Relaxed structures: C2/c BiVO4(010) on R-3m Bi2GeTe4(0001)

3 cells of BiVO4(010) on 5 of Bi2GeTe4(0001), with [102] along [10-10]; the film is strained by +3.7% and −0.1% in the plane and −1.4% along its normal. The learned potential PET-MAD placed the film on the substrate, for up to three pairs of terminations. DFT then relaxed up to 6 Å on each side of the interface, with the rest of the substrate held and the rest of the film rigid, and the same atoms of each slab alone.

The interface (44 Bi, 10 Ge, 96 O, 40 Te and 24 V atoms), relaxed in r2SCAN+rVV10:
214
Lattice="0 7.5043 0 -10.8315 -3.7521 0 0 0 64" pbc="T T F"
Te -8.662 -2.5 7.412
Te -10.829 1.252 7.412
Te -6.496 1.252 7.412
Te -2.163 1.252 7.412
Te -4.33 5.005 7.412
Bi -10.826 -3.751 9.155
Bi -8.66 0.001 9.155
Bi -4.327 0.001 9.155
Bi -6.493 3.754 9.155
Bi -2.161 3.754 9.155
Te -10.829 -1.249 11.263
Te -6.497 -1.249 11.263
Te -8.663 2.503 11.263
Te -4.331 2.503 11.263
Te -2.164 6.255 11.263
Ge -8.665 -2.501 12.9
Ge -6.499 1.251 12.9
Ge -2.166 1.251 12.9
Ge -4.333 5.003 12.9
Ge 0 5.003 12.9
Te -8.665 0 14.547
Te -4.333 0 14.547
Te 0 0 14.547
Te -6.499 3.752 14.547
Te -2.166 3.752 14.547
Bi -6.499 -1.251 16.639
Bi -8.665 2.501 16.639
Bi -4.333 2.501 16.639
Bi 0 2.501 16.639
Bi -2.166 6.254 16.639
Te -8.665 -2.501 18.385
Te -6.499 1.251 18.385
Te -2.166 1.251 18.385
Te -4.333 5.003 18.385
Te 0 5.003 18.385
Te -8.665 0 21.506
Te -4.333 0 21.506
Te 0 0 21.506
Te -6.499 3.752 21.506
Te -2.166 3.752 21.506
Bi -6.499 -1.251 23.252
Bi -8.665 2.501 23.252
Bi -4.333 2.501 23.252
Bi 0 2.501 23.252
Bi -2.166 6.254 23.252
Te -8.665 -2.501 25.345
Te -6.499 1.251 25.345
Te -2.166 1.251 25.345
Te -4.333 5.003 25.345
Te 0 5.003 25.345
Ge -8.665 0 26.992
Ge -4.333 0 26.992
Ge 0 0 26.992
Ge -6.499 3.752 26.992
Ge -2.166 3.752 26.992
Te -6.486 -1.258 28.614
Te -8.665 2.499 28.639
Te -4.319 2.511 28.622
Te -0.019 2.534 28.657
Te -2.181 6.271 28.66
Bi -8.661 -2.482 30.727
Bi -6.51 1.269 30.689
Bi -4.334 5.024 30.734
Bi -0.003 5.034 30.742
Bi -2.175 1.278 30.785
Te -8.643 0.03 32.417
Te -6.545 3.721 32.446
Te -10.807 -3.672 32.484
Te -4.343 -0.017 32.485
Te -2.168 3.792 32.492
O -5.942 -2.029 35.01
O -8.625 -1.67 35.023
O -2.345 1.604 35
O -9.556 1.71 34.997
O -4.985 2.193 34.992
O -1.386 5.95 35.01
Bi -3.66 5.696 35.946
V -7.275 -1.838 35.977
Bi -7.27 1.937 35.975
V -3.662 1.914 35.953
Bi -0.05 1.889 35.961
V -0.053 5.687 35.962
O -7.001 -0.256 36.813
O -4.016 0.328 36.786
O -10.558 3.523 36.798
O -3.315 3.498 36.773
O -7.549 4.082 36.824
O -0.358 4.112 36.797
O -9.466 -1.485 37.725
O -8.705 1.585 37.724
O -1.499 1.561 37.724
O -5.832 2.263 37.722
O -5.089 5.314 37.718
O -2.232 6.041 37.721
V -9.081 0.047 38.551
Bi -5.473 0.043 38.602
V -1.862 0.047 38.576
Bi -9.08 3.8 38.62
V -5.475 3.799 38.56
Bi -1.86 3.801 38.579
O -7.758 -0.354 39.528
O -10.407 0.45 39.522
O -3.203 0.446 39.533
O -4.14 3.4 39.519
O -6.801 4.199 39.536
O -0.523 7.151 39.536
O -9.528 -2.237 40.601
O -5.024 -1.421 40.601
O -5.917 1.515 40.601
O -8.635 2.331 40.601
O -1.414 2.331 40.601
O -2.307 5.268 40.601
Bi -7.277 -1.831 41.509
Bi -3.667 1.921 41.509
Bi -0.056 5.673 41.509
V -7.277 1.922 41.555
V -0.056 1.922 41.555
V -3.667 5.674 41.555
O -10.512 -0.392 42.447
O -3.291 -0.392 42.447
O -7.65 0.482 42.445
O -0.429 0.482 42.445
O -6.901 3.36 42.447
O -4.039 4.234 42.445
O -8.706 -2.27 43.404
O -5.844 -1.393 43.404
O -5.095 1.482 43.404
O -9.455 2.359 43.404
O -2.234 2.359 43.404
O -1.485 5.234 43.404
Bi -9.083 0.049 44.34
V -5.472 0.045 44.297
Bi -1.862 0.049 44.34
V -9.083 3.797 44.297
Bi -5.473 3.801 44.34
V -1.862 3.797 44.297
O -10.444 -3.296 45.249
O -4.111 -0.363 45.249
O -6.834 0.456 45.249
O -7.722 3.389 45.249
O -0.501 3.389 45.249
O -3.223 4.208 45.249
O -8.635 -1.421 46.303
O -9.528 1.515 46.302
O -2.307 1.515 46.302
O -5.024 2.331 46.303
O -5.917 5.267 46.302
O -1.414 6.083 46.303
Bi -7.277 1.921 47.211
Bi -0.056 1.921 47.211
Bi -3.667 5.673 47.211
V -7.277 -1.83 47.257
V -3.667 1.922 47.257
V -0.056 5.674 47.257
O -6.901 -0.392 48.149
O -4.039 0.482 48.146
O -10.512 3.36 48.149
O -3.291 3.36 48.149
O -7.65 4.234 48.146
O -0.429 4.234 48.146
O -9.455 -1.393 49.105
O -8.706 1.482 49.106
O -1.485 1.482 49.106
O -5.844 2.359 49.105
O -5.095 5.234 49.106
O -2.234 6.111 49.105
V -9.083 0.045 49.998
Bi -5.473 0.049 50.042
V -1.862 0.045 49.998
Bi -9.083 3.801 50.042
V -5.472 3.797 49.998
Bi -1.862 3.801 50.042
O -7.722 -0.363 50.95
O -10.444 0.456 50.95
O -3.223 0.456 50.95
O -4.111 3.389 50.95
O -6.834 4.208 50.95
O -0.501 7.141 50.95
O -9.552 -2.234 52.014
O -5.005 -1.43 52.022
O -5.942 1.518 52.014
O -8.616 2.323 52.022
O -1.395 2.323 52.022
O -2.331 5.271 52.014
Bi -7.278 -1.828 52.967
V -7.278 1.915 52.978
Bi -3.667 1.924 52.967
V -0.057 1.915 52.978
V -3.667 5.667 52.978
Bi -0.057 5.676 52.967
O -10.513 -0.315 53.827
O -3.292 -0.315 53.827
O -7.651 0.404 53.824
O -0.43 0.404 53.824
O -6.903 3.437 53.827
O -4.041 4.156 53.824
O -8.775 -2.138 54.76
O -5.802 -1.538 54.772
O -5.165 1.615 54.76
O -9.413 2.214 54.772
O -2.192 2.214 54.772
O -1.554 5.367 54.76
Bi -9.116 0.032 55.584
V -5.469 0.04 55.623
Bi -1.895 0.032 55.584
V -9.079 3.792 55.623
Bi -5.505 3.784 55.584
V -1.859 3.792 55.623
O -10.385 -3.462 56.592
O -4.115 -0.203 56.559
O -6.775 0.29 56.592
O -7.725 3.549 56.559
O -0.504 3.549 56.559
O -3.164 4.042 56.592

The strained slab of C2/c BiVO4(010) alone (24 Bi, 96 O and 24 V atoms), relaxed in r2SCAN+rVV10:
144
Lattice="0 7.5043 0 -10.8315 -3.7521 0 0 0 35.84" pbc="T T F"
O -8.552 -1.54 7.104
O -4.941 2.216 7.104
O -1.327 5.967 7.102
O -5.893 -2.042 7.189
O -9.501 1.708 7.189
O -2.283 1.71 7.19
V -7.286 -1.822 8.095
Bi -7.361 1.91 8.137
V -3.676 1.93 8.096
Bi -0.14 1.91 8.136
Bi -3.752 5.663 8.136
V -0.063 5.683 8.095
O -4.043 0.335 8.909
O -7.65 4.088 8.911
O -0.431 4.088 8.911
O -7.013 -0.265 8.994
O -10.62 3.488 8.993
O -3.401 3.487 8.995
O -9.475 -1.464 9.899
O -8.71 1.582 9.893
O -1.49 1.581 9.893
O -5.863 2.288 9.899
O -5.099 5.334 9.893
O -2.253 6.041 9.899
V -9.072 0.038 10.733
V -1.852 0.038 10.734
V -5.462 3.789 10.733
Bi -5.481 0.055 10.755
Bi -9.091 3.807 10.755
Bi -1.871 3.808 10.754
O -7.746 -0.354 11.712
O -10.41 0.454 11.682
O -3.19 0.454 11.682
O -4.136 3.399 11.712
O -6.799 4.205 11.682
O -0.525 7.151 11.712
O -9.527 -2.23 12.767
O -5.024 -1.414 12.768
O -5.917 1.522 12.767
O -8.635 2.338 12.768
O -1.414 2.338 12.768
O -2.306 5.274 12.767
Bi -7.277 -1.825 13.676
V -7.277 1.928 13.722
Bi -3.667 1.927 13.676
V -0.056 1.928 13.722
V -3.666 5.68 13.722
Bi -0.056 5.68 13.676
O -10.511 -0.385 14.614
O -3.29 -0.386 14.614
O -7.649 0.489 14.611
O -0.428 0.489 14.611
O -6.901 3.367 14.614
O -4.039 4.241 14.611
O -8.705 -2.263 15.571
O -5.844 -1.387 15.57
O -5.095 1.489 15.571
O -9.454 2.365 15.57
O -2.233 2.365 15.57
O -1.484 5.241 15.571
Bi -9.083 0.056 16.507
V -5.472 0.052 16.463
Bi -1.862 0.056 16.507
V -9.082 3.804 16.463
Bi -5.472 3.808 16.507
V -1.861 3.804 16.463
O -10.444 -3.289 17.415
O -4.111 -0.356 17.415
O -6.833 0.463 17.415
O -7.721 3.396 17.415
O -0.5 3.396 17.415
O -3.223 4.215 17.415
O -8.635 -1.414 18.469
O -9.527 1.522 18.469
O -2.306 1.522 18.469
O -5.024 2.338 18.469
O -5.917 5.274 18.469
O -1.414 6.09 18.469
V -7.277 -1.824 19.423
Bi -7.277 1.927 19.377
V -3.666 1.928 19.423
Bi -0.056 1.927 19.377
Bi -3.667 5.68 19.377
V -0.056 5.68 19.423
O -6.901 -0.386 20.315
O -4.039 0.489 20.313
O -10.511 3.367 20.315
O -3.29 3.367 20.315
O -7.649 4.241 20.313
O -0.428 4.241 20.313
O -9.454 -1.387 21.272
O -8.705 1.489 21.272
O -1.484 1.489 21.272
O -5.844 2.365 21.272
O -5.095 5.241 21.272
O -2.233 6.117 21.272
V -9.082 0.052 22.165
Bi -5.472 0.056 22.208
V -1.861 0.052 22.165
Bi -9.083 3.808 22.208
V -5.472 3.804 22.165
Bi -1.862 3.808 22.208
O -7.721 -0.356 23.116
O -10.444 0.463 23.117
O -3.223 0.463 23.117
O -4.111 3.396 23.116
O -6.833 4.215 23.117
O -0.5 7.148 23.116
O -9.552 -2.227 24.18
O -5.005 -1.423 24.188
O -5.941 1.525 24.18
O -8.615 2.329 24.188
O -1.394 2.329 24.188
O -2.331 5.277 24.18
Bi -7.277 -1.821 25.133
V -7.277 1.921 25.144
Bi -3.667 1.931 25.133
V -0.056 1.921 25.144
V -3.667 5.673 25.144
Bi -0.057 5.683 25.133
O -10.513 -0.308 25.993
O -3.292 -0.308 25.993
O -7.651 0.411 25.991
O -0.43 0.41 25.991
O -6.902 3.444 25.993
O -4.04 4.163 25.991
O -8.775 -2.131 26.926
O -5.802 -1.531 26.938
O -5.164 1.621 26.926
O -9.412 2.221 26.938
O -2.192 2.221 26.938
O -1.554 5.374 26.926
Bi -9.115 0.039 27.75
V -5.469 0.047 27.79
Bi -1.894 0.039 27.75
V -9.079 3.799 27.79
Bi -5.505 3.791 27.75
V -1.858 3.799 27.79
O -4.114 -0.196 28.726
O -7.725 3.556 28.726
O -0.504 3.556 28.726
O -10.385 -3.455 28.759
O -6.774 0.297 28.759
O -3.164 4.049 28.759

The interface (44 Bi, 10 Ge, 96 O, 40 Te and 24 V atoms), relaxed in r2SCAN+rVV10:
214
Lattice="0 7.5043 0 -10.8315 -3.7521 0 0 0 64" pbc="T T F"
Te -8.662 -2.5 7.222
Te -10.829 1.252 7.222
Te -6.496 1.252 7.222
Te -2.163 1.252 7.222
Te -4.33 5.005 7.222
Bi -10.826 -3.751 8.965
Bi -8.66 0.001 8.965
Bi -4.327 0.001 8.965
Bi -6.493 3.754 8.965
Bi -2.161 3.754 8.965
Te -10.829 -1.249 11.072
Te -6.497 -1.249 11.072
Te -8.663 2.503 11.072
Te -4.331 2.503 11.072
Te -2.164 6.255 11.072
Ge -8.665 -2.501 12.71
Ge -6.499 1.251 12.71
Ge -2.166 1.251 12.71
Ge -4.333 5.003 12.71
Ge 0 5.003 12.71
Te -8.665 0 14.357
Te -4.333 0 14.357
Te 0 0 14.357
Te -6.499 3.752 14.357
Te -2.166 3.752 14.357
Bi -6.499 -1.251 16.449
Bi -8.665 2.501 16.449
Bi -4.333 2.501 16.449
Bi 0 2.501 16.449
Bi -2.166 6.254 16.449
Te -8.665 -2.501 18.195
Te -6.499 1.251 18.195
Te -2.166 1.251 18.195
Te -4.333 5.003 18.195
Te 0 5.003 18.195
Te -8.665 0 21.316
Te -4.333 0 21.316
Te 0 0 21.316
Te -6.499 3.752 21.316
Te -2.166 3.752 21.316
Bi -6.499 -1.251 23.062
Bi -8.665 2.501 23.062
Bi -4.333 2.501 23.062
Bi 0 2.501 23.062
Bi -2.166 6.254 23.062
Te -8.665 -2.501 25.155
Te -6.499 1.251 25.155
Te -2.166 1.251 25.155
Te -4.333 5.003 25.155
Te 0 5.003 25.155
Ge -8.665 0 26.802
Ge -4.333 0 26.802
Ge 0 0 26.802
Ge -6.499 3.752 26.802
Ge -2.166 3.752 26.802
Te -8.67 2.483 28.434
Te -0.04 2.503 28.439
Te -6.468 -1.241 28.453
Te -4.303 2.527 28.469
Te -2.193 6.273 28.462
Bi -8.67 -2.484 30.501
Bi -10.823 1.287 30.52
Bi -6.513 1.291 30.534
Bi -2.144 1.283 30.585
Bi -4.354 5.039 30.587
Te -8.664 0.012 32.183
Te -4.357 0.039 32.316
Te -10.761 3.754 32.279
Te -6.576 3.797 32.273
Te -2.152 3.77 32.319
O -1.86 6.154 34.804
O -9.078 -1.406 34.887
O -5.413 2.327 34.856
O -4.772 4.969 35.043
O -8.404 1.219 35.08
O -1.203 1.27 35.051
Bi -5.007 -0.477 35.908
V -8.684 -0.237 35.941
V -1.47 -0.207 35.879
Bi -8.637 3.286 35.921
Bi -1.421 3.302 35.921
V -5.055 3.513 35.9
O -7.142 -0.754 36.725
O -10.769 3.004 36.681
O -3.522 3.009 36.717
O -2.955 0.058 36.832
O -6.551 3.806 36.831
O -10.166 0.058 36.881
O -9.098 -2.549 37.733
O -5.487 1.217 37.738
O -8.326 2.011 37.723
O -1.102 1.99 37.723
O -1.88 4.969 37.745
O -4.705 5.738 37.722
Bi -6.907 -2.164 38.607
Bi -10.524 1.602 38.614
Bi -3.298 1.59 38.619
V -10.487 -2.14 38.67
V -6.876 1.61 38.67
V -3.267 5.357 38.682
O -7.301 0.198 39.54
O -0.079 0.202 39.543
O -10.113 -0.741 39.588
O -2.893 -0.738 39.588
O -6.499 3.008 39.587
O -3.688 3.941 39.551
O -8.335 -2.588 40.575
O -5.473 -1.712 40.575
O -4.724 1.164 40.575
O -9.084 2.04 40.575
O -1.863 2.04 40.575
O -1.114 4.916 40.575
Bi -8.712 -0.27 41.511
V -5.101 -0.273 41.468
Bi -1.491 -0.27 41.511
V -8.712 3.479 41.468
Bi -5.102 3.483 41.511
V -1.491 3.479 41.468
O -3.74 -0.682 42.419
O -6.463 0.138 42.419
O -7.351 3.07 42.419
O -0.13 3.07 42.419
O -10.073 3.89 42.419
O -2.852 3.89 42.419
O -8.264 -1.739 43.473
O -9.157 1.197 43.473
O -1.936 1.197 43.473
O -4.654 2.013 43.473
O -5.546 4.949 43.473
O -1.043 5.765 43.473
Bi -10.517 -2.15 44.381
V -6.906 -2.149 44.427
V -10.517 1.603 44.427
Bi -6.906 1.602 44.381
V -3.296 1.603 44.427
Bi -3.296 5.354 44.381
O -6.53 -0.711 45.319
O -3.668 0.163 45.317
O -10.141 3.041 45.319
O -2.92 3.041 45.319
O -7.279 3.916 45.317
O -0.058 3.915 45.317
O -9.084 -1.712 46.276
O -8.335 1.164 46.276
O -1.114 1.164 46.276
O -5.473 2.04 46.276
O -4.724 4.916 46.276
O -1.863 5.792 46.276
V -8.712 -0.273 47.169
Bi -5.102 -0.27 47.212
V -1.491 -0.273 47.169
Bi -8.712 3.483 47.212
V -5.101 3.479 47.169
Bi -1.491 3.483 47.212
O -7.351 -0.682 48.121
O -10.073 0.138 48.121
O -2.852 0.138 48.121
O -3.74 3.07 48.121
O -6.463 3.89 48.121
O -0.13 6.823 48.121
O -9.157 -2.555 49.174
O -5.546 1.197 49.174
O -8.264 2.013 49.175
O -1.043 2.013 49.175
O -1.936 4.949 49.174
O -4.654 5.765 49.175
V -10.517 -2.149 50.129
Bi -6.906 -2.15 50.083
Bi -10.517 1.602 50.083
V -6.906 1.603 50.129
Bi -3.296 1.602 50.083
V -3.296 5.355 50.129
O -10.141 -0.711 51.021
O -2.92 -0.711 51.021
O -7.279 0.163 51.018
O -0.058 0.163 51.018
O -6.53 3.041 51.021
O -3.668 3.915 51.018
O -8.308 -2.616 52.001
O -5.499 -1.675 52.048
O -4.698 1.136 52.001
O -9.11 2.077 52.048
O -1.889 2.077 52.048
O -1.087 4.888 52.001
V -5.071 -0.264 52.915
V -8.681 3.488 52.915
V -1.46 3.488 52.915
Bi -8.719 -0.282 52.991
Bi -1.498 -0.282 52.991
Bi -5.108 3.47 52.991
O -3.688 -0.668 53.85
O -6.521 0.137 53.862
O -7.299 3.084 53.85
O -0.078 3.084 53.85
O -10.132 3.889 53.862
O -2.911 3.889 53.862
O -8.349 -1.827 54.75
O -4.738 1.925 54.75
O -1.128 5.677 54.75
O -8.953 1.12 54.902
O -1.732 1.12 54.902
O -5.343 4.872 54.902
Bi -10.433 -2.354 55.661
V -6.874 -2.104 55.717
Bi -6.822 1.398 55.661
V -10.485 1.648 55.717
V -3.264 1.648 55.717
Bi -3.212 5.15 55.661
O -6.594 -0.626 56.541
O -10.205 3.126 56.541
O -2.984 3.126 56.541
O -3.648 0.503 56.785
O -7.259 4.255 56.785
O -0.038 4.255 56.785

The strained slab of C2/c BiVO4(010) alone (24 Bi, 96 O and 24 V atoms), relaxed in r2SCAN+rVV10:
144
Lattice="0 7.5043 0 -10.8315 -3.7521 0 0 0 35.84" pbc="T T F"
O -9.07 -1.38 6.941
O -5.458 2.371 6.941
O -1.847 6.123 6.941
O -8.395 1.24 7.181
O -1.174 1.24 7.181
O -4.785 4.992 7.181
V -8.679 -0.235 8.004
V -1.457 -0.236 8.004
V -5.068 3.516 8.004
Bi -5.014 -0.489 8.059
Bi -8.625 3.264 8.059
Bi -1.404 3.264 8.059
O -7.146 -0.772 8.817
O -10.757 2.981 8.818
O -3.536 2.981 8.818
O -10.16 0.041 8.969
O -2.939 0.041 8.969
O -6.55 3.793 8.969
O -9.102 -2.561 9.862
O -5.492 1.191 9.861
O -8.327 2 9.852
O -1.106 2 9.852
O -1.881 4.944 9.861
O -4.716 5.752 9.852
Bi -6.912 -2.17 10.73
Bi -10.522 1.582 10.73
Bi -3.301 1.582 10.73
V -10.485 -2.152 10.798
V -6.875 1.6 10.798
V -3.264 5.352 10.798
O -10.108 -0.753 11.71
O -2.887 -0.753 11.71
O -7.303 0.189 11.662
O -0.082 0.189 11.662
O -6.497 2.999 11.709
O -3.693 3.941 11.662
O -8.335 -2.599 12.699
O -5.474 -1.723 12.699
O -4.724 1.153 12.699
O -9.084 2.029 12.699
O -1.863 2.029 12.699
O -1.114 4.905 12.699
Bi -8.713 -0.28 13.635
V -5.102 -0.284 13.592
Bi -1.492 -0.28 13.635
V -8.712 3.468 13.592
Bi -5.102 3.472 13.635
V -1.491 3.468 13.592
O -3.74 -0.692 14.544
O -6.463 0.127 14.544
O -7.351 3.06 14.544
O -0.13 3.06 14.544
O -10.073 3.879 14.544
O -2.853 3.879 14.544
O -8.264 -1.75 15.598
O -9.157 1.186 15.597
O -1.936 1.186 15.597
O -4.654 2.002 15.598
O -5.546 4.938 15.597
O -1.043 5.754 15.598
Bi -10.517 -2.16 16.506
Bi -6.907 1.592 16.506
Bi -3.296 5.344 16.506
V -6.906 -2.16 16.552
V -10.517 1.592 16.552
V -3.296 1.593 16.552
O -6.531 -0.721 17.444
O -3.668 0.153 17.441
O -10.141 3.031 17.444
O -2.92 3.031 17.444
O -7.279 3.905 17.441
O -0.058 3.905 17.441
O -9.084 -1.723 18.401
O -8.335 1.153 18.401
O -1.114 1.153 18.401
O -5.474 2.029 18.401
O -4.724 4.905 18.401
O -1.863 5.782 18.401
V -8.712 -0.284 19.293
Bi -5.102 -0.28 19.337
V -1.491 -0.284 19.293
Bi -8.713 3.472 19.337
V -5.102 3.468 19.293
Bi -1.492 3.472 19.337
O -7.351 -0.692 20.245
O -10.073 0.127 20.245
O -2.853 0.127 20.245
O -3.74 3.06 20.245
O -6.463 3.879 20.245
O -0.13 6.812 20.245
O -9.157 -2.566 21.299
O -5.546 1.186 21.299
O -8.264 2.002 21.299
O -1.043 2.002 21.299
O -1.936 4.938 21.299
O -4.654 5.754 21.299
Bi -6.907 -2.16 22.207
Bi -10.517 1.592 22.207
Bi -3.296 1.592 22.207
V -10.517 -2.16 22.253
V -6.906 1.593 22.253
V -3.296 5.345 22.253
O -10.141 -0.721 23.145
O -2.92 -0.721 23.145
O -7.279 0.153 23.143
O -0.058 0.153 23.143
O -6.531 3.031 23.145
O -3.668 3.905 23.143
O -8.308 -2.627 24.126
O -4.698 1.125 24.126
O -1.087 4.877 24.126
O -5.5 -1.686 24.173
O -9.11 2.066 24.173
O -1.889 2.066 24.173
V -5.071 -0.275 25.039
V -8.682 3.478 25.039
V -1.461 3.477 25.039
Bi -8.719 -0.292 25.116
Bi -1.498 -0.292 25.116
Bi -5.108 3.46 25.116
O -3.688 -0.678 25.975
O -6.521 0.126 25.986
O -7.299 3.074 25.975
O -0.078 3.074 25.975
O -10.132 3.878 25.986
O -2.911 3.878 25.986
O -8.349 -1.837 26.875
O -4.739 1.915 26.875
O -1.128 5.667 26.875
O -8.953 1.109 27.027
O -1.732 1.109 27.027
O -5.343 4.861 27.027
Bi -10.433 -2.365 27.785
V -6.875 -2.115 27.841
Bi -6.823 1.388 27.785
V -10.485 1.637 27.841
V -3.264 1.637 27.841
Bi -3.212 5.14 27.785
O -6.594 -0.637 28.666
O -10.205 3.115 28.666
O -2.984 3.115 28.666
O -3.649 0.493 28.909
O -7.259 4.245 28.909
O -0.038 4.245 28.909
